Relaxed crystal structures

Zr5Te (C2/m), relaxed in r2SCAN:
{"group": "C2/m", "cell": {"a": 11.719, "b": 3.752, "c": 6.521, "beta": 106.7}, "sites": [["Zr", "2a", 0, 0, 0], ["Zr", "4i", 0.3305, 0, 0.1665], ["Zr", "4i", 0.3384, 0, 0.6739], ["Te", "2c", 0, 0, 0.5]]}

Hf5Se (C2/m), relaxed in r2SCAN:
{"group": "C2/m", "cell": {"a": 12.227, "b": 3.288, "c": 6.465, "beta": 104.47}, "sites": [["Hf", "2a", 0, 0, 0], ["Hf", "4i", 0.3286, 0, 0.1777], ["Hf", "4i", 0.3481, 0, 0.6593], ["Se", "2c", 0, 0, 0.5]]}

Hf5Se (P-1), no spin, relaxed in r2SCAN:
{"group": "P-1", "cell": {"a": 6.286, "b": 3.306, "c": 6.515, "alpha": 84.13, "beta": 104.59, "gamma": 103.64}, "sites": [["Hf", "1a", 0, 0, 0], ["Hf", "2i", 0.6513, 0.2771, 0.1782], ["Hf", "2i", 0.7007, 0.4121, 0.6603], ["Se", "1b", 0, 0, 0.5]]}

Ti5Te (C2/m), relaxed in r2SCAN:
{"group": "C2/m", "cell": {"a": 9.884, "b": 3.673, "c": 6.164, "beta": 106.91}, "sites": [["Ti", "2a", 0, 0, 0], ["Ti", "4i", 0.3315, 0, 0.1563], ["Ti", "4i", 0.3271, 0, 0.6732], ["Te", "2c", 0, 0, 0.5]]}

Ti5Te (C2/m), no spin, relaxed in r2SCAN:
{"group": "C2/m", "cell": {"a": 9.82, "b": 3.701, "c": 6.155, "beta": 108.05}, "sites": [["Ti", "2a", 0, 0, 0], ["Ti", "4i", 0.3268, 0, 0.1535], ["Ti", "4i", 0.3301, 0, 0.6743], ["Te", "2c", 0, 0, 0.5]]}

Ti5Te (C2/m), relaxed in PBEsol:
{"group": "C2/m", "cell": {"a": 9.752, "b": 3.648, "c": 6.085, "beta": 107.93}, "sites": [["Ti", "2a", 0, 0, 0], ["Ti", "4i", 0.328, 0, 0.1543], ["Ti", "4i", 0.3296, 0, 0.6758], ["Te", "2c", 0, 0, 0.5]]}

Hf5Te (C2/m), relaxed in r2SCAN:
{"group": "C2/m", "cell": {"a": 10.64, "b": 3.978, "c": 6.613, "beta": 108.2}, "sites": [["Hf", "2a", 0, 0, 0], ["Hf", "4i", 0.3261, 0, 0.1588], ["Hf", "4i", 0.3343, 0, 0.6722], ["Te", "2c", 0, 0, 0.5]]}

Hf5Te (C2/m), no spin, relaxed in r2SCAN:
{"group": "C2/m", "cell": {"a": 10.638, "b": 3.979, "c": 6.612, "beta": 108.21}, "sites": [["Hf", "2a", 0, 0, 0], ["Hf", "4i", 0.326, 0, 0.1589], ["Hf", "4i", 0.3344, 0, 0.6721], ["Te", "2c", 0, 0, 0.5]]}

Zr5Se (C2/m), relaxed in r2SCAN:
{"group": "C2/m", "cell": {"a": 12.438, "b": 3.363, "c": 6.43, "beta": 104.72}, "sites": [["Zr", "2a", 0, 0, 0], ["Zr", "4i", 0.3308, 0, 0.1826], ["Zr", "4i", 0.3501, 0, 0.6589], ["Se", "2c", 0, 0, 0.5]]}

Hf5Te (C2/m), relaxed in r2SCAN:
{"group": "C2/m", "cell": {"a": 12.576, "b": 3.415, "c": 6.375, "beta": 104.61}, "sites": [["Hf", "2a", 0, 0, 0], ["Hf", "4i", 0.3294, 0, 0.17], ["Hf", "4i", 0.3415, 0, 0.6704], ["Te", "2c", 0, 0, 0.5]]}

Ti5Se (C2/m), relaxed in r2SCAN:
{"group": "C2/m", "cell": {"a": 10.376, "b": 3.379, "c": 6.055, "beta": 108.08}, "sites": [["Ti", "2a", 0, 0, 0], ["Ti", "4i", 0.3292, 0, 0.1703], ["Ti", "4i", 0.3407, 0, 0.6689], ["Se", "2c", 0, 0, 0.5]]}

Ti5Se (C2/m), no spin, relaxed in r2SCAN:
{"group": "C2/m", "cell": {"a": 9.95, "b": 3.478, "c": 6.087, "beta": 108.73}, "sites": [["Ti", "2a", 0, 0, 0], ["Ti", "4i", 0.3283, 0, 0.1658], ["Ti", "4i", 0.3383, 0, 0.6682], ["Se", "2c", 0, 0, 0.5]]}
